Relaxed surfaces of Ba2In2Se5 (Pbca)

Miller indices refer to the conventional cell with roughly a = 12.2 Å, b = 13.7 Å, c = 13.2 Å. A slab's termination, or an adsorbate's site, needn't be the most stable one. Unless it was free, the lattice is the bulk crystal's, which may come from another functional.

A (100) slab (16 Ba, 16 In and 40 Se atoms), relaxed in r2SCAN+rVV10:
72
Lattice="13.1902 0 0 0 13.6843 0 0 0 28.4796" pbc="T T F"
Se 4.79 0.457 8.073
Se 11.385 6.385 8.073
Ba 9.695 9.252 8.36
Se 13.148 9.982 8.364
Se 6.552 10.545 8.364
Ba 3.1 11.275 8.36
In 0.034 7.639 9.341
In 6.629 12.888 9.341
Se 7.921 6.978 9.787
Se 1.325 13.549 9.787
Se 8.419 0.861 10.051
Se 1.824 5.981 10.051
In 3.628 0.787 10.389
In 10.223 6.055 10.389
Ba 0.285 2.881 10.823
Ba 6.88 3.962 10.823
Se 3.622 3.19 11.086
Se 10.217 3.652 11.086
Ba 6.402 9.338 11.341
Se 3.036 9.879 11.254
Se 9.631 10.647 11.254
Ba 12.997 11.189 11.341
Se 11.777 7.789 11.837
Se 5.182 12.738 11.837
In 2.822 7.422 11.929
In 9.417 13.105 11.929
Se 11.779 0.462 12.411
Se 5.184 6.38 12.411
In 6.273 0.363 13.814
In 12.868 6.479 13.814
Se 6.545 2.907 13.905
Se 13.14 3.935 13.905
Se 2.047 0.538 14.079
Se 8.642 6.304 14.079
Ba 9.934 2.712 14.152
Ba 3.339 4.131 14.152
Ba 9.934 9.554 14.328
Ba 3.339 10.973 14.328
Se 2.047 7.38 14.401
Se 8.642 13.147 14.401
Se 6.545 9.75 14.574
Se 13.14 10.777 14.574
In 6.273 7.205 14.666
In 12.868 13.321 14.666
Se 11.779 7.304 16.068
Se 5.184 13.222 16.068
In 2.822 0.579 16.551
Se 11.777 0.947 16.643
Se 5.182 5.896 16.643
In 9.417 6.263 16.551
Ba 6.402 2.496 17.138
Ba 12.997 4.346 17.138
Se 3.036 3.037 17.225
Se 9.631 3.805 17.225
Se 3.622 10.032 17.394
Se 10.217 10.494 17.394
Ba 0.285 9.723 17.657
Ba 6.88 10.804 17.657
In 3.628 7.629 18.09
In 10.223 12.897 18.09
Se 8.419 7.703 18.429
Se 1.824 12.823 18.429
Se 7.921 0.136 18.693
Se 1.325 6.706 18.693
In 0.034 0.796 19.138
In 6.629 6.046 19.138
Ba 9.695 2.41 20.119
Se 13.148 3.14 20.116
Se 6.552 3.703 20.116
Ba 3.1 4.433 20.119
Se 4.79 7.299 20.406
Se 11.385 13.227 20.406

A (100) slab (16 Ba, 16 In and 40 Se atoms), relaxed in r2SCAN+rVV10:
72
Lattice="13.1902 0 0 0 13.6843 0 0 0 28.1836" pbc="T T F"
Se 2.813 9.941 7.981
Se 9.408 10.585 7.981
Ba 6.181 9.87 8.078
Ba 12.776 10.656 8.078
Se 11.854 7.772 8.782
Se 5.259 12.755 8.782
Se 11.565 0.439 8.9
Se 4.97 6.403 8.9
In 2.903 7.846 9.308
In 9.498 12.68 9.308
In 6.072 0.417 10.738
In 12.667 6.426 10.738
Se 6.317 2.937 10.828
Se 12.912 3.905 10.828
Se 2.021 0.709 10.907
Se 8.616 6.133 10.907
Ba 9.716 2.756 11.017
Ba 3.121 4.086 11.017
Ba 9.917 9.186 11.042
Ba 3.321 11.34 11.042
In 6.199 7.017 11.185
Se 6.44 9.578 11.158
Se 13.035 10.948 11.158
In 12.794 13.509 11.185
Se 1.91 7.294 11.54
Se 8.505 13.233 11.54
Se 11.594 7.165 13.065
Se 4.999 13.362 13.065
Se 11.76 1.062 13.199
Se 5.165 5.781 13.199
In 2.594 0.696 13.475
In 9.189 6.146 13.475
Ba 6.19 2.668 14.106
Se 2.841 3.133 14.102
Se 9.436 3.709 14.102
Ba 12.785 4.174 14.106
Ba 0.405 9.51 14.078
Se 3.754 9.975 14.081
Se 10.349 10.551 14.081
Ba 7.001 11.016 14.078
In 4.001 7.538 14.708
In 10.596 12.988 14.708
Se 8.025 7.904 14.985
Se 1.43 12.623 14.985
Se 8.191 0.323 15.118
Se 1.596 6.52 15.118
Se 4.685 0.452 16.643
Se 11.28 6.391 16.643
In 0.396 0.175 16.999
Se 0.155 2.736 17.025
Se 6.75 4.106 17.025
In 6.991 6.667 16.999
Ba 9.869 2.344 17.142
Ba 3.274 4.498 17.142
Ba 10.069 9.598 17.167
Ba 3.474 10.928 17.167
Se 4.575 7.551 17.276
Se 11.17 12.975 17.276
In 0.523 7.259 17.446
Se 0.278 9.779 17.355
Se 6.873 10.747 17.355
In 7.118 13.268 17.446
In 3.692 1.004 18.876
In 10.287 5.838 18.876
Se 8.22 7.281 19.284
Se 1.625 13.245 19.284
Se 7.931 0.929 19.402
Se 1.336 5.913 19.402
Ba 0.414 3.028 20.106
Ba 7.01 3.814 20.106
Se 3.782 3.099 20.202
Se 10.377 3.743 20.202

A (111) slab (32 Ba, 32 In and 80 Se atoms), relaxed in r2SCAN+rVV10:
144
Lattice="18.0041 0 0 8.3407 16.3664 0 0 0 31.0035" pbc="T T F"
Se 5.466 3.339 7.928
Se 10.069 11.522 8.05
Se 14.849 11.716 8.263
Se 16.076 15.865 8.485
Se 23.944 11.812 8.589
Se 12.889 5.484 8.75
Se 8.646 6.167 8.652
Se 21.649 7.427 8.739
In 4.673 5.171 9.429
Ba 8.094 9.375 9.368
In 14.588 13.943 9.383
Se 17.032 5.512 9.524
In 9.638 13.439 9.545
Se 21.935 15.854 9.499
Ba 3.946 1.267 9.706
In 23.744 14.09 9.661
Ba 8.057 3.002 9.777
Se 8.077 15.428 9.805
In 19.449 6.607 9.921
In 10.739 6.32 10.036
Ba 12.411 10.837 10.099
Se 12.086 14.433 10.17
In 14.684 6.376 10.288
Ba 12.93 2.546 10.387
In 17.612 15.06 10.439
Ba 16.9 10.901 10.49
Ba 21.806 10.734 10.642
Ba 17.82 2.553 10.704
Se 2.535 4.384 10.878
Se 19.381 13.025 11.004
Se 10.32 0.836 11.297
Se 14.718 8.641 11.386
Se 19.256 8.679 11.437
Se 10.695 8.459 11.484
Se 6.284 5.352 11.57
Se 10.278 4.332 11.766
Se 15.732 13.874 11.838
Se 6.124 1.272 12.012
Se 6.278 9.069 12.088
Se 9.172 12.118 12.106
Se 15.342 1.217 12.222
Se 2.041 0.79 12.306
Se 23.365 13.244 12.269
Ba 21.21 15.481 12.722
Se 14.066 5.014 12.773
Ba 3.822 7.066 13.058
In 6.85 11.309 13.128
Ba 17.066 7.235 13.219
Se 12.957 11.665 13.206
Ba 7.969 15.167 13.229
In 5.736 3.463 13.274
Ba 8.584 6.86 13.344
Ba 12.858 15.067 13.333
In 18.868 12.267 13.518
Se 17.865 4.145 13.585
Se 16.869 10.6 13.733
In 15.492 3.082 13.929
In 11.712 4.236 13.914
Ba 8.598 0.316 14.012
In 1.866 2.473 14.202
Ba 12.892 8.398 14.199
Se 20.956 10.806 14.184
In 10.597 11.878 14.336
Se 11.631 1.737 14.626
Se 3.741 4.157 14.792
Se 7.821 3.569 14.868
In 14.958 11.864 14.955
Se 19.194 14.317 15.003
Se 9.911 9.583 15.293
Se 19.541 6.996 15.368
Se 10.463 14.183 15.401
Se 11.128 6.055 15.54
Se 23.558 15.236 15.464
Se 6.219 7.108 15.603
Se 15.144 14.295 15.636
Se 6.77 11.708 15.711
Se 15.491 6.974 16
In 19.728 9.427 16.048
Se 18.524 1.356 16.135
Se 4.6 0.768 16.211
Se 14.714 3.187 16.378
In 6.084 9.414 16.667
In 6.474 2.451 16.801
Se 13.729 10.485 16.819
Ba 21.793 12.893 16.805
Ba 17.746 4.609 16.992
In 14.633 0.688 17.09
In 10.852 1.843 17.075
Se 17.816 10.691 17.27
Se 8.48 0.78 17.419
In 15.817 9.025 17.485
In 2.604 1.462 17.73
Ba 3.824 6.224 17.671
Ba 8.097 14.431 17.66
Ba 8.712 6.124 17.775
Se 21.728 9.626 17.798
Ba 17.619 14.056 17.785
In 9.831 9.983 17.875
Ba 12.859 14.225 17.945
Se 20.62 16.277 18.23
Ba 13.475 5.81 18.281
Se 6.299 4.134 18.697
Se 11.321 8.048 18.734
Se 11.003 3.708 18.781
Se 7.51 9.173 18.898
Se 10.403 12.222 18.916
Se 2.217 3.653 18.991
Se 16.066 0.593 19.238
Se 18.954 7.417 19.165
Se 10.397 15.94 19.433
Se 23.99 12.832 19.519
Se 15.429 12.612 19.567
Se 19.967 12.65 19.618
Se 16.025 4.089 19.707
Se 15.305 8.266 20
Se 5.806 0.54 20.126
Ba 8.525 2.372 20.299
Ba 12.879 10.558 20.361
Ba 17.786 10.39 20.514
Ba 13.415 2.378 20.617
In 17.073 6.231 20.565
In 20.001 14.915 20.716
Se 4.596 6.858 20.834
Ba 22.274 10.454 20.905
In 23.947 14.971 20.968
In 15.236 14.684 21.083
Ba 18.288 1.923 21.227
Se 8.604 5.863 21.199
Ba 4.394 3.657 21.297
In 10.942 7.201 21.342
Se 12.751 5.437 21.504
In 7.044 7.853 21.458
Se 17.654 15.779 21.479
In 20.097 7.348 21.621
Ba 8.587 11.917 21.635
In 12.009 16.12 21.575
Se 13.037 13.864 22.265
Se 21.796 15.807 22.254
Se 10.741 9.479 22.414
Se 8.035 15.124 22.352
Se 18.609 5.426 22.518
Se 19.836 9.575 22.74
Se 6.613 9.769 22.954
Se 2.874 1.586 23.075

A (110) slab (32 Ba, 32 In and 80 Se atoms), relaxed in r2SCAN+rVV10 with the first 80 atoms held:
144
Lattice="13.1902 0 0 0 18.3692 0 0 0 34.2264" pbc="T T F"
Se 6.435 8.359 12.127
Se 0.16 17.41 12.276
Se 1.405 2.778 12.488
In 2.561 5.103 12.464
In 10.629 3.072 12.633
Se 11.785 5.397 12.61
Se 13.03 9.134 12.822
Se 6.755 18.186 12.97
Ba 3.36 0.109 13.091
Ba 3.235 9.286 13.099
Se 4.958 12.279 13.121
Se 8.233 3.628 13.599
In 2.561 13.3 13.567
Se 11.785 13.477 13.844
Ba 6.191 5.998 14.346
Se 8.52 10.927 14.276
Ba 6.191 15.269 14.25
In 12.728 11.127 14.386
Se 11.265 1.459 14.593
Se 2.851 6.416 14.601
Se 2.851 15.568 14.638
In 7.057 1.591 14.779
In 0.462 2.497 14.883
Se 9.446 6.889 15.024
Se 4.67 2.628 15.069
Se 9.446 16.04 15.061
In 6.133 11.33 15.275
Ba 12.786 16.459 15.315
Ba 12.786 7.188 15.412
Se 1.925 11.529 15.386
Se 5.19 8.98 15.818
Se 1.638 0.46 16.063
In 9.157 9.157 16.094
Se 11.553 10.178 16.541
Ba 9.955 3.978 16.571
Ba 9.83 13.171 16.563
Se 0.16 4.271 16.692
Se 6.435 13.323 16.84
In 4.034 1.016 17.029
Se 5.19 17.06 17.052
Se 8 1.31 17.174
In 9.157 17.354 17.197
Se 6.755 5.046 17.386
Se 13.03 14.098 17.535
Ba 3.36 5.199 17.664
Se 1.638 8.192 17.685
Ba 3.235 14.391 17.655
In 4.034 9.213 18.132
Se 11.553 17.91 18.163
Se 8 9.389 18.408
Se 11.265 6.84 18.84
Ba 0.404 11.181 18.815
Ba 0.404 1.911 18.911
In 7.057 7.039 18.951
Se 3.744 2.329 19.166
Se 3.744 11.481 19.202
Se 8.52 15.741 19.157
In 12.728 15.872 19.343
In 6.133 16.778 19.448
Se 10.339 2.801 19.588
Se 10.339 11.953 19.625
Se 1.925 16.91 19.634
In 0.462 7.243 19.84
Ba 6.999 12.371 19.88
Ba 6.999 3.1 19.976
Se 4.67 7.442 19.95
Se 1.405 4.893 20.383
Se 4.958 14.741 20.628
In 10.629 5.069 20.659
Se 8.233 6.09 21.105
Ba 9.955 9.083 21.127
Ba 9.83 18.26 21.135
Se 6.435 0.184 21.256
Se 0.16 9.235 21.405
Se 1.405 12.972 21.617
In 2.561 15.297 21.593
Se 11.785 15.591 21.739
In 10.629 13.266 21.762
Se 13.03 0.959 21.951
Se 6.755 10.011 22.099
Se 5.635 6.856 8.184
Se 6.534 13.265 8.309
Se 1.89 16.47 8.463
Se 0.137 4.006 8.616
Se 6.742 17.549 8.67
Ba 3.234 4.539 8.812
Ba 3.513 13.617 8.891
Se 11.299 7.831 9.129
In 4.215 17.463 9.367
Ba 0.317 1.055 9.746
Se 11.346 15.156 9.724
In 11.771 5.512 9.931
In 4.355 8.209 9.877
Ba 0.141 10.051 9.854
In 6.843 15.242 9.851
Se 3.685 1.501 9.98
Se 3.512 10.555 9.952
Se 8.871 4.86 10.097
Se 10.315 11.053 10.435
Se 10.387 1.63 10.52
In 6.792 6.201 10.462
Se 2.132 7.008 10.647
In 0.554 15.521 10.607
Ba 7.127 2.081 10.661
Ba 7.132 11.462 10.854
Se 1.327 13.096 11.247
Se 4.526 15.623 11.232
In 10.682 13.335 11.449
Se 5.057 4.491 11.568
Se 8.259 14.426 11.906
Ba 9.91 8.155 12.014
Ba 10.009 17.263 12.106
Ba 3.181 1.106 22.121
Ba 3.281 10.214 22.212
Se 4.931 3.943 22.32
Se 8.134 13.878 22.659
In 2.508 5.034 22.778
Se 8.665 2.746 22.995
Se 11.863 5.273 22.979
Ba 6.058 6.907 23.372
In 12.636 2.848 23.62
Se 11.059 11.362 23.579
Ba 6.063 16.289 23.565
Se 2.803 16.739 23.706
Se 2.875 7.316 23.791
In 6.399 12.168 23.764
Se 4.319 13.509 24.13
Se 9.506 16.869 24.247
Se 9.678 7.814 24.274
In 8.835 10.16 24.349
In 1.42 12.857 24.296
In 6.347 3.128 24.375
Ba 13.05 8.318 24.372
Se 1.844 3.213 24.502
Ba 12.874 17.315 24.48
In 8.975 0.906 24.859
Se 1.891 10.538 25.098
Ba 9.677 4.752 25.335
Ba 9.957 13.83 25.415
Se 6.448 0.821 25.556
Se 13.053 14.363 25.61
Se 11.3 1.899 25.763
Se 6.656 5.104 25.917
Se 7.556 11.513 26.042

A (021) slab (32 Ba, 32 In and 80 Se atoms), relaxed in r2SCAN+rVV10 with the first 76 atoms held:
144
Lattice="12.2542 0 0 0 29.7185 0 0 0 30.7757" pbc="T T F"
In 8.927 9.587 12.233
In 9.454 24.446 12.233
In 3.327 8.423 12.469
In 2.8 23.282 12.469
Se 3.163 1.193 12.739
Se 2.851 10.988 12.71
Se 2.964 16.053 12.739
Se 3.276 25.847 12.71
Ba 12.19 0.849 12.874
In 5.387 11.601 12.909
Ba 6.192 15.708 12.874
In 0.74 26.46 12.909
Se 0.025 4.252 13.383
Se 11.165 10.294 13.423
Se 6.102 19.111 13.383
Se 7.216 25.153 13.423
In 11.514 12.908 13.587
In 6.867 27.767 13.587
Se 6.152 5.044 13.794
Se 12.23 19.904 13.794
Se 6.955 9.784 13.9
Se 11.426 24.643 13.9
Se 8.978 13.424 13.974
Se 9.403 28.283 13.974
Ba 12.19 7.439 14.493
Ba 6.192 22.298 14.493
Ba 3.058 4.07 14.568
Ba 9.185 4.181 14.625
Ba 3.069 18.929 14.568
Ba 9.196 19.04 14.625
In 2.8 14.62 14.845
In 3.327 29.48 14.845
Se 3.163 7.527 14.852
Se 2.964 22.386 14.852
Se 5.038 13.241 14.952
Se 1.089 28.1 14.952
Se 6.955 1.715 15.133
Se 11.426 16.574 15.133
Se 0.828 13.144 15.643
Se 5.299 28.004 15.643
Se 11.165 1.619 15.824
Se 7.216 16.478 15.824
In 8.927 0.239 15.931
Se 9.29 7.332 15.924
In 9.454 15.098 15.931
Se 9.091 22.191 15.924
Ba 3.058 10.678 16.15
Ba 9.185 10.79 16.208
Ba 3.069 25.537 16.15
Ba 9.196 25.649 16.208
Ba 6.062 7.421 16.283
Ba 0.065 22.28 16.283
Se 2.851 1.435 16.802
Se 3.276 16.295 16.802
Se 0.828 5.075 16.876
Se 5.299 19.935 16.876
Se 0.025 9.815 16.982
Se 6.102 24.674 16.982
In 5.387 1.951 17.189
In 0.74 16.811 17.189
Se 5.038 4.566 17.353
Se 6.152 10.607 17.393
Se 1.089 19.425 17.353
Se 12.23 25.466 17.393
In 11.514 3.258 17.867
Ba 6.062 14.01 17.902
In 6.867 18.117 17.867
Ba 0.065 28.87 17.902
Se 9.29 13.666 18.036
Se 9.091 28.525 18.036
Se 8.978 3.872 18.066
Se 9.403 18.731 18.066
In 9.454 6.436 18.307
In 8.927 21.295 18.307
In 2.8 5.273 18.542
In 3.327 20.132 18.542
Se 8.018 1.201 8.49
Se 10.364 16.061 8.49
Se 11.018 4.762 8.969
Ba 8.85 7.22 9
Se 7.363 19.621 8.969
Ba 9.532 22.08 9
Se 6.9 4.757 9.611
Se 11.482 19.616 9.611
In 9.064 3.123 9.691
In 9.318 17.982 9.691
Se 9.397 10.319 9.818
Se 8.985 25.178 9.818
Ba 9.145 13.835 10.436
Ba 9.236 28.694 10.436
Ba 0.361 10.641 10.578
Ba 5.766 25.501 10.578
Se 5.269 8.238 10.755
Se 0.859 23.097 10.755
Se 6.121 13.054 10.99
Se 0.006 27.914 10.99
Se 1.105 7.594 11.124
Se 5.022 22.453 11.124
In 11.743 5.553 11.28
Se 12.25 13.673 11.291
In 6.639 20.412 11.28
Se 6.131 28.533 11.291
Ba 6.119 2.03 11.588
Ba 0.008 16.89 11.588
In 6.594 6.278 11.693
In 11.787 21.137 11.693
Se 9.306 2.095 12.068
Se 9.075 16.954 12.068
Se 9.34 6.902 12.154
Se 9.041 21.761 12.154
Se 3.213 7.957 18.621
Se 2.914 22.816 18.621
Se 3.179 12.765 18.707
Se 2.948 27.624 18.707
In 0.467 8.582 19.083
In 5.66 23.441 19.083
Ba 12.246 12.829 19.188
Ba 6.135 27.688 19.188
Se 6.123 1.186 19.485
In 5.615 9.306 19.496
Se 0.004 16.045 19.485
In 0.512 24.166 19.496
Se 7.233 7.266 19.651
Se 11.149 22.125 19.651
Se 12.249 1.805 19.786
Se 6.133 16.664 19.786
Se 11.396 6.621 20.021
Se 6.986 21.48 20.021
Ba 6.489 4.218 20.198
Ba 11.893 19.077 20.198
Ba 3.018 1.025 20.34
Ba 3.109 15.884 20.34
Se 3.27 4.54 20.958
Se 2.857 19.399 20.958
In 2.937 11.736 21.085
In 3.19 26.596 21.085
Se 0.773 10.102 21.165
Se 5.355 24.961 21.165
Ba 2.723 7.639 21.775
Se 4.891 10.097 21.807
Ba 3.405 22.498 21.775
Se 1.236 24.957 21.807
Se 1.89 13.658 22.285
Se 4.237 28.517 22.285
